Relaxed structures: P63/mmc K3Sb(0001) on Pm-3m KMnF3(111)

2 cells of K3Sb(0001) on 2 of KMnF3(111), with [11-20] along [1-10]; the film is strained by −2.6% and −2.6% in the plane and +1.0% along its normal. The learned potential PET-MAD placed the film on the substrate, for up to three pairs of terminations. DFT then relaxed up to 6 Å on each side of the interface, with the rest of the substrate held and the rest of the film rigid, and the same atoms of each slab alone.

The interface (48 F, 46 K, 16 Mn and 10 Sb atoms), relaxed in r2SCAN+rVV10:
120
Lattice="-2.9365 5.0862 0 -8.8096 -5.0862 0 0 0 57.6" pbc="T T F"
K -5.962 -0.056 7.07
K -3.025 5.032 7.069
F -7.216 -2.503 7.161
F -8.711 0.088 7.157
F -2.844 0.085 7.16
F -4.267 2.592 7.159
Mn -8.914 1.633 8.25
Mn -3.039 1.633 8.25
K -8.734 -1.653 9.212
F -5.687 -1.653 9.243
F -7.211 0.99 9.242
F -1.337 0.99 9.24
K -5.796 3.432 9.212
F -2.751 3.433 9.248
F -10.232 0.869 9.505
F -4.361 0.873 9.502
Mn -8.804 -5.083 10.477
Mn -5.868 0.003 10.476
F -7.37 -0.866 11.503
F -1.498 -0.864 11.503
F -8.848 -3.416 11.645
F -10.318 -0.868 11.646
F -4.445 -0.869 11.644
F -5.911 1.67 11.646
K -8.772 1.716 11.67
K -2.899 1.717 11.669
Mn -8.81 -1.695 12.693
Mn -2.936 -1.695 12.693
F -7.341 -2.543 13.892
F -4.405 -2.543 13.892
F -8.81 0 13.892
K -5.873 0 13.892
F -2.937 0 13.892
K 0 0 13.892
F -4.405 2.543 13.892
F -1.468 2.543 13.892
Mn -5.873 -3.391 15.091
Mn -2.937 1.695 15.091
F -7.341 -4.239 16.29
K -8.81 -1.695 16.29
F -5.873 -1.695 16.29
K -2.936 -1.695 16.29
F -7.341 0.848 16.29
F -4.405 0.848 16.29
F -1.468 0.848 16.29
F -2.937 3.391 16.29
Mn -5.873 0 17.488
Mn 0 0 17.488
F -8.81 -3.391 18.687
K -5.873 -3.391 18.687
F -10.278 -0.848 18.687
F -7.341 -0.848 18.687
F -4.405 -0.848 18.687
F -1.468 -0.848 18.687
F -5.873 1.695 18.687
K -2.937 1.695 18.687
Mn -8.821 -1.699 19.876
Mn -5.882 3.382 19.876
F -7.394 2.501 21.022
F -1.536 2.526 21.021
F -7.367 -2.537 21.132
F -8.84 0.003 21.099
F -2.941 -0.026 21.131
F -4.419 2.512 21.101
K -5.87 -0.007 21.156
K -0.003 0.004 21.154
Mn -5.898 -3.402 22.337
Mn -2.958 1.677 22.337
K -8.938 -1.714 23.202
K -5.953 3.286 23.204
F -5.666 -1.672 23.497
F -7.256 0.92 23.506
F -1.333 1.019 23.485
F -2.84 3.422 23.515
F -10.298 0.802 23.567
F -4.451 0.846 23.567
Mn -6.014 -0.109 24.894
Mn -0.165 -0.07 24.892
F -7.708 -1.209 25.227
F -1.988 -0.943 25.224
K -5.935 -3.427 25.595
K -2.986 1.641 25.595
K -8.504 -1.546 27.502
K -2.648 -1.515 27.497
Sb -11.408 0.162 27.611
Sb -5.557 0.203 27.613
K -8.483 1.878 29.247
K -2.611 1.878 29.247
K -11.451 0.165 31.084
K -5.578 0.165 31.084
K -8.515 -1.53 32.888
Sb -8.515 1.861 32.888
Sb -2.642 1.861 32.888
K -5.578 3.556 32.888
K -11.451 0.165 34.691
K -5.578 0.165 34.691
K -8.515 1.861 36.485
K -2.642 1.861 36.485
K -8.515 -1.53 38.289
Sb -11.451 0.165 38.289
Sb -5.578 0.165 38.289
K -5.578 3.556 38.289
K -8.515 1.861 40.093
K -2.642 1.861 40.093
K -11.451 0.165 41.887
K -5.578 0.165 41.887
K -8.515 -1.53 43.691
Sb -8.515 1.861 43.691
Sb -2.642 1.861 43.691
K -5.578 3.556 43.691
K -11.451 0.165 45.495
K -5.578 0.165 45.495
K -8.505 1.867 47.292
K -2.632 1.867 47.292
K -8.512 -1.534 49.089
Sb -11.456 0.162 49.125
Sb -5.583 0.162 49.125
K -5.576 3.553 49.089
K -8.515 1.859 50.898
K -2.642 1.859 50.898

The slab of Pm-3m KMnF3(111) alone (48 F, 16 K and 16 Mn atoms), relaxed in r2SCAN+rVV10:
80
Lattice="-2.9365 5.0862 0 -8.8096 -5.0862 0 0 0 32" pbc="T T F"
K -5.962 -0.056 6.838
K -3.025 5.032 6.838
F -7.216 -2.503 6.929
F -8.711 0.088 6.926
F -2.844 0.085 6.928
F -4.267 2.592 6.928
Mn -8.914 1.633 8.018
Mn -3.039 1.633 8.018
K -8.734 -1.653 8.98
F -5.687 -1.653 9.012
F -7.211 0.99 9.01
F -1.337 0.99 9.009
K -5.796 3.432 8.98
F -2.751 3.433 9.016
F -10.232 0.869 9.273
F -4.361 0.873 9.271
Mn -8.804 -5.083 10.245
Mn -5.868 0.003 10.245
F -7.37 -0.866 11.271
F -1.498 -0.864 11.272
F -8.848 -3.416 11.413
F -10.318 -0.868 11.414
F -4.445 -0.869 11.412
K -8.772 1.716 11.438
F -5.911 1.67 11.414
K -2.899 1.717 11.437
Mn -8.81 -1.695 12.461
Mn -2.936 -1.695 12.461
F -7.341 -2.543 13.66
F -4.405 -2.543 13.66
F -8.81 0 13.66
K -5.873 0 13.66
F -2.937 0 13.66
K 0 0 13.66
F -4.405 2.543 13.66
F -1.468 2.543 13.66
Mn -5.873 -3.391 14.859
Mn -2.937 1.695 14.859
F -7.341 -4.239 16.058
K -8.81 -1.695 16.058
F -5.873 -1.695 16.058
K -2.936 -1.695 16.058
F -7.341 0.848 16.058
F -4.405 0.848 16.058
F -1.468 0.848 16.058
F -2.937 3.391 16.058
Mn -5.873 0 17.257
Mn 0 0 17.257
F -8.81 -3.391 18.456
K -5.873 -3.391 18.456
F -10.278 -0.848 18.456
F -7.341 -0.848 18.456
F -4.405 -0.848 18.456
F -1.468 -0.848 18.456
F -5.873 1.695 18.456
K -2.937 1.695 18.456
Mn -8.831 -1.709 19.68
Mn -5.894 3.377 19.68
F -7.489 2.456 20.638
F -1.616 2.456 20.638
K -11.742 0 20.729
K -5.869 0 20.73
F -7.439 -2.605 20.966
F -8.906 -0.059 20.968
F -3.033 -0.059 20.968
F -4.503 2.482 20.966
Mn -8.787 1.705 22.103
Mn -2.913 1.705 22.103
F -5.589 -1.528 22.987
F -7.05 1.01 22.989
F -1.176 1.01 22.988
F -2.651 3.558 22.987
K -8.698 -1.635 23.223
K -5.762 3.451 23.222
F -10.151 0.914 23.561
F -4.278 0.914 23.561
Mn -11.733 0.003 24.302
Mn -5.86 0.004 24.302
F -7.26 -0.806 25.221
F -4.324 4.28 25.22

The strained slab of P63/mmc K3Sb(0001) alone (30 K and 10 Sb atoms), relaxed in r2SCAN+rVV10:
40
Lattice="-2.9365 5.0862 0 -8.8096 -5.0862 0 0 0 38.4" pbc="T T F"
K -2.852 1.741 6.578
K -8.706 1.754 6.575
K -8.708 -1.645 8.415
Sb -11.647 0.054 8.358
Sb -5.774 0.061 8.36
K -2.838 -1.634 8.474
K -8.715 1.745 10.198
K -2.819 1.751 10.197
K -11.644 0.055 12.011
K -5.771 0.055 12.011
K -8.707 -1.64 13.814
Sb -8.707 1.751 13.814
Sb -2.834 1.751 13.814
K -5.771 3.446 13.814
K -11.644 0.055 15.618
K -5.771 0.055 15.618
K -8.707 1.751 17.412
K -2.834 1.751 17.412
K -8.707 -1.64 19.216
Sb -11.644 0.055 19.216
Sb -5.771 0.055 19.216
K -5.771 3.446 19.216
K -8.707 1.751 21.02
K -2.834 1.751 21.02
K -11.644 0.055 22.814
K -5.771 0.055 22.814
K -8.707 -1.64 24.618
Sb -8.707 1.751 24.618
Sb -2.834 1.751 24.618
K -5.771 3.446 24.618
K -11.644 0.055 26.422
K -5.771 0.055 26.422
K -8.698 1.757 28.219
K -2.825 1.757 28.219
K -8.705 -1.644 30.016
K -5.768 3.443 30.016
Sb -11.649 0.052 30.052
Sb -5.776 0.052 30.052
K -8.708 1.749 31.825
K -2.835 1.749 31.825

The interface (48 F, 46 K, 16 Mn and 10 Sb atoms), relaxed in r2SCAN+rVV10:
120
Lattice="-2.9365 5.0862 0 -8.8096 -5.0862 0 0 0 60.48" pbc="T T F"
F -7.642 -1.028 7.564
F -4.706 4.061 7.565
Mn -8.79 -1.684 8.786
Mn -2.917 -1.684 8.785
F -4.446 -2.565 9.488
F -1.507 2.522 9.488
K -6.028 -0.085 9.597
K -0.154 -0.086 9.598
F -7.508 -2.682 9.904
F -9.007 -0.073 9.902
F -3.135 -0.071 9.901
F -4.57 2.405 9.905
Mn -5.908 -3.41 10.844
Mn -2.97 1.676 10.844
F -5.82 -1.673 11.91
F -7.292 0.884 11.909
F -1.419 0.884 11.909
F -2.883 3.412 11.911
K -8.839 -1.712 12.109
K -2.966 -1.712 12.109
F -10.224 0.875 12.131
F -4.35 0.876 12.13
Mn -5.873 0 13.082
Mn 0 0 13.082
F -8.81 -3.391 14.281
K -5.873 -3.391 14.281
F -10.278 -0.848 14.281
F -7.341 -0.848 14.281
F -4.405 -0.848 14.281
F -1.468 -0.848 14.281
F -5.873 1.695 14.281
K -2.937 1.695 14.281
Mn -8.81 -1.695 15.48
Mn -2.936 -1.695 15.48
F -7.341 -2.543 16.679
F -4.405 -2.543 16.679
F -8.81 0 16.679
K -5.873 0 16.679
F -2.937 0 16.679
K 0 0 16.679
F -4.405 2.543 16.679
F -1.468 2.543 16.679
Mn -5.873 -3.391 17.877
Mn -2.937 1.695 17.877
F -7.341 -4.239 19.076
K -8.81 -1.695 19.076
F -5.873 -1.695 19.076
K -2.936 -1.695 19.076
F -7.341 0.848 19.076
F -4.405 0.848 19.076
F -1.468 0.848 19.076
F -2.937 3.391 19.076
Mn -5.873 0 20.275
Mn 0 0 20.275
F -8.717 -3.337 21.412
F -10.245 -0.848 21.409
F -4.375 -0.847 21.417
K -8.843 1.674 21.421
K -2.968 1.677 21.419
F -5.782 1.752 21.403
F -7.316 -0.808 21.56
F -1.443 -0.806 21.562
Mn -8.846 -1.678 22.689
Mn -2.972 -1.683 22.687
F -7.438 2.357 23.621
F -1.572 2.374 23.62
K -5.958 0.05 23.767
K -0.089 0.058 23.779
F -9.033 0.012 23.91
F -3.15 0.008 23.91
F -7.529 -2.632 24.022
F -4.595 2.439 24.01
Mn -2.937 1.817 25.048
Mn -5.87 -3.261 25.056
F -5.655 -1.417 25.837
F -2.765 3.656 25.848
K -8.915 -1.592 26.191
K -2.998 -1.566 26.189
F -1.81 0.856 26.329
F -7.758 0.826 26.371
K -5.984 -0.148 28.018
K -3.035 4.947 28.028
K -8.706 1.512 29.143
K -2.835 1.518 29.154
Sb -8.713 -1.895 29.668
Sb -5.778 3.196 29.66
K -11.633 -0.181 31.457
K -5.763 -0.183 31.452
K -8.707 -1.875 33.217
K -5.77 3.211 33.217
Sb -5.77 -0.18 35.021
K -8.707 1.516 35.021
K -2.833 1.516 35.021
Sb -2.833 4.907 35.021
K -8.707 -1.875 36.825
K -5.77 3.211 36.825
K -5.77 -0.18 38.619
K -2.833 4.907 38.619
Sb -8.707 -1.875 40.423
K -8.707 1.516 40.423
K -2.833 1.516 40.423
Sb -5.77 3.211 40.423
K -5.77 -0.18 42.227
K -2.833 4.907 42.227
K -8.707 -1.875 44.02
K -5.77 3.211 44.02
Sb -5.77 -0.18 45.824
K -8.707 1.516 45.824
K -2.833 1.516 45.824
Sb -2.833 4.907 45.824
K -8.707 -1.875 47.628
K -5.77 3.211 47.628
K -11.633 -0.174 49.425
K -5.76 -0.174 49.425
K -8.704 1.512 51.223
K -2.831 1.512 51.223
Sb -8.711 -1.879 51.258
Sb -5.775 3.207 51.258
K -5.77 -0.181 53.031
K -2.834 4.905 53.031

The slab of Pm-3m KMnF3(111) alone (48 F, 16 K and 16 Mn atoms), relaxed in r2SCAN+rVV10:
80
Lattice="-2.9365 5.0862 0 -8.8096 -5.0862 0 0 0 32" pbc="T T F"
F -7.642 -1.028 6.786
F -4.706 4.061 6.787
Mn -8.79 -1.684 8.008
Mn -2.917 -1.684 8.007
F -4.446 -2.565 8.709
F -1.507 2.522 8.709
K -6.028 -0.085 8.819
K -0.154 -0.086 8.819
F -7.508 -2.682 9.126
F -9.007 -0.073 9.123
F -3.135 -0.071 9.123
F -4.57 2.405 9.126
Mn -5.908 -3.41 10.066
Mn -2.97 1.676 10.066
F -5.82 -1.673 11.132
F -7.292 0.884 11.131
F -1.419 0.884 11.131
F -2.883 3.412 11.133
K -8.839 -1.712 11.331
K -2.966 -1.712 11.331
F -10.224 0.875 11.352
F -4.35 0.876 11.352
Mn -5.873 0 12.304
Mn 0 0 12.304
F -8.81 -3.391 13.503
K -5.873 -3.391 13.503
F -10.278 -0.848 13.503
F -7.341 -0.848 13.503
F -4.405 -0.848 13.503
F -1.468 -0.848 13.503
F -5.873 1.695 13.503
K -2.937 1.695 13.503
Mn -8.81 -1.695 14.702
Mn -2.936 -1.695 14.702
F -7.341 -2.543 15.9
F -4.405 -2.543 15.9
F -8.81 0 15.9
K -5.873 0 15.9
F -2.937 0 15.9
K 0 0 15.9
F -4.405 2.543 15.9
F -1.468 2.543 15.9
Mn -5.873 -3.391 17.099
Mn -2.937 1.695 17.099
F -7.341 -4.239 18.298
K -8.81 -1.695 18.298
F -5.873 -1.695 18.298
K -2.936 -1.695 18.298
F -7.341 0.848 18.298
F -4.405 0.848 18.298
F -1.468 0.848 18.298
F -2.937 3.391 18.298
Mn -5.873 0 19.497
Mn 0 0 19.497
F -4.364 -0.857 20.649
F -10.192 -0.779 20.618
K -8.839 1.671 20.648
F -5.77 1.737 20.613
K -2.922 1.686 20.628
F -8.794 -3.339 20.654
F -7.295 -0.852 20.727
F -4.338 4.247 20.809
Mn -8.824 -1.665 21.887
Mn -5.885 3.359 21.893
K -5.907 -0.085 22.939
F -7.423 2.317 22.865
F -1.629 2.6 22.913
F -3.13 -0.049 23.126
F -7.444 -2.568 23.172
F -8.756 -0.033 23.167
F -4.663 2.334 23.244
K -8.701 -5.018 23.387
Mn -2.951 1.726 24.192
Mn -5.867 -3.252 24.302
F -5.344 -1.502 25.145
F -1.545 0.887 25.29
F -3.097 3.319 25.348
K -2.714 -1.399 25.43
K -9.203 -1.763 25.472
F -9.883 0.786 25.531
